Relaxed surfaces of BaSrBiInO6 (F-43m)

Miller indices refer to the conventional cell with roughly a = 8.5 Å. A slab's termination, or an adsorbate's site, needn't be the most stable one. Unless it was free, the lattice is the bulk crystal's, which may come from another functional.

A (100) slab (3 Ba, 3 Bi, 3 In, 18 O and 3 Sr atoms), relaxed in r2SCAN with the first 10 atoms held:
30
Lattice="5.9383 0 0 0 5.9383 0 0 0 26.3215" pbc="T T F"
In 2.969 0 12.099
O 1.468 1.502 12.099
O 4.471 1.502 12.099
Bi 0 2.969 12.099
O 1.468 4.437 12.099
O 4.471 4.437 12.099
Sr 0 0 14.199
O 2.969 0 14.222
O 0 2.969 14.175
Ba 2.969 2.969 14.199
Bi 2.969 0 7.937
In 0 2.969 7.903
O 1.517 1.503 8.028
O 4.422 1.503 8.028
O 1.517 4.435 8.028
O 4.422 4.435 8.028
Sr 2.969 2.969 9.851
Ba 0 0 9.989
O 2.969 0 9.974
O 0 2.969 10.012
Bi 2.969 0 16.309
O 1.509 1.475 16.309
O 4.43 1.475 16.309
In 0 2.969 16.344
O 1.509 4.464 16.309
O 4.43 4.464 16.309
Sr 2.969 2.969 17.996
Ba 0 0 18.274
O 2.969 0 18.393
O 0 2.969 18.45

A (110) slab (4 Ba, 4 Bi, 4 In, 24 O and 4 Sr atoms), relaxed in r2SCAN with the first 16 atoms held:
40
Lattice="5.9383 0 0 0 8.3981 0 0 0 27.7105" pbc="T T F"
Ba 0 0 12.371
O 2.969 0.024 12.371
Bi 2.969 2.1 12.371
Sr 0 4.199 12.371
O 2.969 4.175 12.371
In 2.969 6.299 12.371
O 1.502 2.1 13.838
O 4.437 2.1 13.838
O 1.468 6.299 13.872
O 4.471 6.299 13.872
Sr 2.969 0 15.34
In 0 2.1 15.34
O 0 4.223 15.34
Ba 2.969 4.199 15.34
Bi 0 6.299 15.34
O 0 8.374 15.34
O 4.084 2.012 8.328
O 1.892 6.468 8.373
Ba 3.032 4.119 9.288
Sr 3.121 0.057 9.409
In 5.786 2.083 9.407
O 0.079 4.226 9.367
Bi 0.215 6.304 9.472
O 5.781 8.343 9.498
O 4.277 6.261 10.526
O 1.683 2.004 10.587
O 4.679 2.219 11.202
O 1.17 6.198 11.258
O 1.799 1.999 16.452
O 4.229 6.418 16.508
O 1.286 6.203 17.123
O 4.63 2.062 17.185
Bi 2.754 2.105 18.238
O 3.127 4.144 18.213
O 2.89 0.027 18.344
Sr 5.786 4.256 18.302
In 3.121 6.282 18.303
Ba 5.876 8.318 18.423
O 1.077 2.269 19.338
O 4.823 6.211 19.382

A (210) slab (6 Ba, 6 Bi, 6 In, 36 O and 6 Sr atoms), relaxed in r2SCAN with the first 20 atoms held:
60
Lattice="8.3981 0 0 -4.199 9.3893 0 0 0 26.1604" pbc="T T F"
Sr 0 3.756 11.666
Ba 4.199 3.756 11.666
O 2.1 8.429 11.656
O -2.1 8.472 11.677
O 0.024 0.939 12.605
Bi 2.1 0.939 12.605
O 4.175 0.939 12.605
In 6.299 0.939 12.605
O -2.1 5.623 12.627
O 2.1 5.644 12.584
O 2.1 2.795 13.534
Ba 0 7.511 13.544
Sr 4.199 7.511 13.544
O 6.299 2.838 13.555
O 2.1 0.011 14.462
Bi -2.1 4.695 14.483
O -0.024 4.695 14.483
In 2.1 4.695 14.483
O 4.223 4.695 14.483
O 2.1 9.379 14.505
Ba -0.02 5.648 8.119
O 2.235 0.778 8.347
O 6.117 0.75 8.359
Sr 4.261 5.712 8.389
O -0.07 3.006 8.474
O 4.258 3.239 8.486
O -2.076 7.286 8.771
O 2.119 7.336 8.81
In 2.147 2.698 8.86
Bi 6.27 2.669 8.883
O -2.083 4.693 9.452
O 2.113 4.69 9.521
Sr -0.146 9.099 9.468
Ba -4.097 9.329 9.589
O 0.028 6.384 10.663
O 4.184 6.455 10.725
In -2.083 6.569 10.746
Bi 2.096 6.58 10.735
O 1.971 2.134 10.89
O 6.434 2.243 10.873
O -2.173 6.651 15.206
O 2.199 6.692 15.173
Sr 4.212 1.611 15.299
Ba -0.005 1.821 15.397
O 0.024 8.433 16.071
O 4.177 8.525 16.213
O 6.38 4.022 16.441
Bi 2.09 8.445 16.423
In -2.079 8.502 16.491
O 2.04 4.061 16.624
O 6.133 1.072 16.997
O 2.255 1.196 16.98
Sr 0.006 5.71 17.137
Ba 4.216 5.781 17.25
O -1.962 6.998 17.898
O 1.983 7.132 17.965
In 6.268 2.768 18.133
Bi 2.138 2.792 18.266
O -0.139 3.21 18.334
O 4.324 3.296 18.47

A (311) slab (10 Ba, 10 Bi, 10 In, 60 O and 10 Sr atoms), relaxed in r2SCAN with the first 38 atoms held:
100
Lattice="10.2855 0 0 3.4285 11.371 0 0 0 28.4605" pbc="T T F"
O 0.867 1.272 12.338
O 6.01 1.289 12.31
O 1.734 4.147 12.338
Ba 6.857 4.135 12.331
O 2.581 6.957 12.338
O 7.724 6.975 12.31
O 3.448 9.832 12.338
Ba 8.571 9.82 12.331
Bi 3.428 5.169 12.964
Bi 5.143 10.854 12.964
O 3.409 0.505 13.59
Sr 8.571 0.517 13.597
O 4.276 3.38 13.59
O 9.419 3.363 13.619
O 5.123 6.191 13.59
Sr 10.285 6.202 13.597
O 11.133 9.048 13.619
O 5.99 9.066 13.59
In 5.143 1.551 14.23
In 6.857 7.236 14.23
O 2.581 5.424 14.842
O 4.295 11.11 14.842
Ba 1.714 2.584 14.863
O 6.877 2.596 14.871
O 7.724 5.406 14.871
Ba 3.428 8.27 14.863
O 8.591 8.282 14.871
O 9.438 11.092 14.871
Bi 8.571 3.618 15.496
Bi 10.285 9.304 15.496
O 9.419 1.83 16.122
O 10.266 4.64 16.122
Sr 5.143 4.652 16.129
O 11.133 7.515 16.122
Sr 6.857 10.337 16.129
O 11.98 10.326 16.122
O 4.276 1.812 16.151
O 5.99 7.497 16.151
Bi 1.958 2.474 7.889
O 2.231 0.524 8.354
O 7.826 0.337 8.634
O 4.056 6.173 8.718
O 9.636 6.308 8.678
Sr 8.617 3.886 8.905
Sr 10.438 9.307 8.891
O 3.409 3.228 9.087
O 5.141 9.235 9.133
In 5.087 4.518 9.225
In 6.833 10.362 9.236
O 10.822 2.85 9.391
O 6.45 3.004 9.65
O 12.556 8.503 9.743
O 8.169 8.773 9.733
O 4.974 0.269 9.825
O 6.837 5.754 9.756
Ba 12.011 5.79 9.826
Ba 3.403 11.128 9.766
Bi 6.868 1.01 10.317
Bi 8.547 6.767 10.369
Sr 4.872 7.508 10.714
O 9.267 4.813 11.079
O 10.875 10.505 11.129
O 8.583 1.848 11.184
O 4.393 4.835 11.189
O 6.114 10.833 11.154
Sr 3.535 1.966 11.283
O 10.265 7.546 11.289
In 10.29 3.057 11.645
In 11.982 8.782 11.725
In 1.75 5.69 16.74
In 13.693 11.353 16.79
Ba 6.899 1.065 17.258
O 2.781 3.91 17.275
Ba 8.65 6.745 17.343
O 3.521 6.814 17.352
O 9.453 9.542 17.372
O 4.663 9.708 17.356
O 1.468 1.291 17.517
O 7.91 3.981 17.466
Bi 3.397 2.064 18.078
Bi 5.25 7.793 18.119
O 5.208 3.105 18.437
O 3.789 0.025 18.467
Sr 10.475 3.333 18.47
Sr 12.056 8.533 18.46
O 5.891 5.841 18.723
O 11.259 5.88 18.68
O 7.095 8.633 18.853
O 12.679 11.028 18.878
In 6.804 4.062 19.208
In 8.674 10.038 19.246
Ba 3.276 5.235 19.676
Ba 4.962 10.85 19.734
O 6.236 0.52 19.755
O 8.708 2.169 19.803
O 2.44 2.622 19.802
O 4.079 8.199 19.757
O 10.453 9.353 20.19
O 8.344 3.423 20.425
Bi 11.41 11.257 20.583

A (311) slab (10 Ba, 10 Bi, 10 In, 60 O and 10 Sr atoms), relaxed in r2SCAN with the first 38 atoms held:
100
Lattice="10.2855 0 0 3.4285 11.371 0 0 0 28.4605" pbc="T T F"
O 0.867 1.272 12.338
O 6.01 1.289 12.31
O 1.734 4.147 12.338
Ba 6.857 4.135 12.331
O 2.581 6.957 12.338
O 7.724 6.975 12.31
O 3.448 9.832 12.338
Ba 8.571 9.82 12.331
Bi 3.428 5.169 12.964
Bi 5.143 10.854 12.964
O 3.409 0.505 13.59
Sr 8.571 0.517 13.597
O 4.276 3.38 13.59
O 9.419 3.363 13.619
O 5.123 6.191 13.59
Sr 10.285 6.202 13.597
O 11.133 9.048 13.619
O 5.99 9.066 13.59
In 5.143 1.551 14.23
In 6.857 7.236 14.23
O 2.581 5.424 14.842
O 4.295 11.11 14.842
Ba 1.714 2.584 14.863
O 6.877 2.596 14.871
O 7.724 5.406 14.871
Ba 3.428 8.27 14.863
O 8.591 8.282 14.871
O 9.438 11.092 14.871
Bi 8.571 3.618 15.496
Bi 10.285 9.304 15.496
O 9.419 1.83 16.122
O 10.266 4.64 16.122
Sr 5.143 4.652 16.129
O 11.133 7.515 16.122
Sr 6.857 10.337 16.129
O 11.98 10.326 16.122
O 4.276 1.812 16.151
O 5.99 7.497 16.151
Bi 1.96 2.488 7.893
O 2.22 0.542 8.366
O 7.827 0.317 8.636
O 4.026 6.117 8.674
O 9.638 6.319 8.681
Sr 8.617 3.907 8.888
Sr 10.454 9.274 8.897
O 5.171 9.227 9.03
O 3.414 3.205 9.107
In 5.088 4.499 9.224
In 6.835 10.368 9.232
O 10.817 2.875 9.389
O 6.467 3.001 9.647
O 6.834 5.76 9.736
O 8.176 8.776 9.74
O 4.97 0.279 9.827
Ba 12.002 5.767 9.836
O 12.591 8.496 9.755
Ba 3.414 11.116 9.754
Bi 6.87 1.004 10.316
Bi 8.539 6.771 10.374
Sr 4.825 7.522 10.617
O 9.258 4.809 11.073
O 10.871 10.493 11.122
O 8.588 1.824 11.192
O 4.394 4.854 11.184
O 6.103 10.827 11.151
Sr 3.525 1.948 11.29
O 10.266 7.54 11.286
In 10.285 3.053 11.64
In 11.983 8.777 11.727
In 1.75 5.691 16.739
In 13.694 11.353 16.788
Ba 6.899 1.064 17.257
O 2.781 3.911 17.275
Ba 8.65 6.745 17.343
O 3.52 6.815 17.354
O 9.456 9.541 17.373
O 4.663 9.708 17.357
O 1.468 1.291 17.518
O 7.916 3.979 17.471
Bi 3.398 2.064 18.078
Bi 5.25 7.794 18.119
O 5.209 3.105 18.435
O 3.79 0.026 18.467
Sr 10.476 3.332 18.467
Sr 12.057 8.536 18.458
O 5.891 5.841 18.721
O 11.258 5.879 18.679
O 7.095 8.634 18.854
O 12.679 11.031 18.88
In 6.803 4.063 19.208
In 8.675 10.039 19.246
Ba 3.275 5.237 19.676
Ba 4.963 10.85 19.734
O 6.239 0.52 19.755
O 8.709 2.175 19.813
O 2.441 2.624 19.801
O 4.081 8.2 19.757
O 10.453 9.353 20.191
O 8.334 3.421 20.438
Bi 11.411 11.255 20.584
